Relaxed crystal structures

GaCl2 (Pnna), relaxed in r2SCAN:
{"group": "Pnna", "cell": {"a": 7.216, "b": 9.594, "c": 9.614}, "sites": [["Ga", "4d", 0.6544, 0.25, 0.25], ["Ga", "4c", 0.25, 0, 0.1828], ["Cl", "8e", 0.3301, 0.1795, 0.0552], ["Cl", "8e", 0.0066, 0.0413, 0.3125]]}

PdGaCl5 (Pnna), relaxed in r2SCAN:
{"group": "Pnna", "cell": {"a": 7.799, "b": 13.183, "c": 7.511}, "sites": [["Pd", "4a", 0, 0, 0], ["Ga", "4d", 0.8228, 0.25, 0.25], ["Cl", "4c", 0.25, 0, 0.1662], ["Cl", "8e", 0.9886, 0.1769, 0.034], ["Cl", "8e", 0.7008, 0.1232, 0.3731]]}

GaRuCl5 (C2/c), relaxed in r2SCAN:
{"group": "C2/c", "cell": {"a": 7.241, "b": 11.06, "c": 8.784, "beta": 112.2}, "sites": [["Ru", "4b", 0, 0.5, 0], ["Ga", "4e", 0, 0.2104, 0.25], ["Cl", "4e", 0, 0.5889, 0.25], ["Cl", "8f", 0.1808, 0.0881, 0.455], ["Cl", "8f", 0.1704, 0.3226, 0.1402]]}

GaRhCl6 (Fdd2), relaxed in r2SCAN:
{"group": "Fdd2", "cell": {"a": 7.115, "b": 9.952, "c": 20.874}, "sites": [["Rh", "8a", 0, 0, 0.0833], ["Ga", "8a", 0, 0, 0.9159], ["Cl", "16b", 0.2232, 0.0061, 0.0009], ["Cl", "16b", 0.2383, 0.0117, 0.1605], ["Cl", "16b", 0.0053, 0.2355, 0.0882]]}

GaRhCl6 (C2/c), relaxed in r2SCAN:
{"group": "C2/c", "cell": {"a": 7.126, "b": 20.846, "c": 6.105, "beta": 125.57}, "sites": [["Rh", "4e", 0, 0.9587, 0.25], ["Ga", "4e", 0, 0.7912, 0.25], ["Cl", "8f", 0.2201, 0.8763, 0.246], ["Cl", "8f", 0.2242, 0.0372, 0.2234], ["Cl", "8f", 0.2544, 0.7149, 0.2695]]}

GaRhCl6 (R-3), no spin, relaxed in r2SCAN:
{"group": "R-3", "cell": {"a": 5.953, "c": 16.133}, "sites": [["Rh", "3a", 0, 0, 0], ["Ga", "3b", 0, 0, 0.5], ["Cl", "18f", 0.6609, 0.0043, 0.25]]}

GaRhCl6 (Pnn2), no spin, relaxed in r2SCAN:
{"group": "Pnn2", "cell": {"a": 6.056, "b": 5.694, "c": 10.129}, "sites": [["Rh", "2a", 0, 0, 0], ["Ga", "2b", 0.5, 0, 0.1771], ["Cl", "4c", 0.1723, 0.2236, 0.1635], ["Cl", "4c", 0.6792, 0.2274, 0.0086], ["Cl", "4c", 0.1664, 0.2422, 0.8371]]}

GaRhCl6 (P4332), relaxed in r2SCAN:
{"group": "P4_332", "cell": {"a": 9.873}, "sites": [["Rh", "4a", 0.125, 0.125, 0.125], ["Ga", "4b", 0.625, 0.625, 0.625], ["Cl", "24e", 0.1156, 0.3621, 0.1218]]}
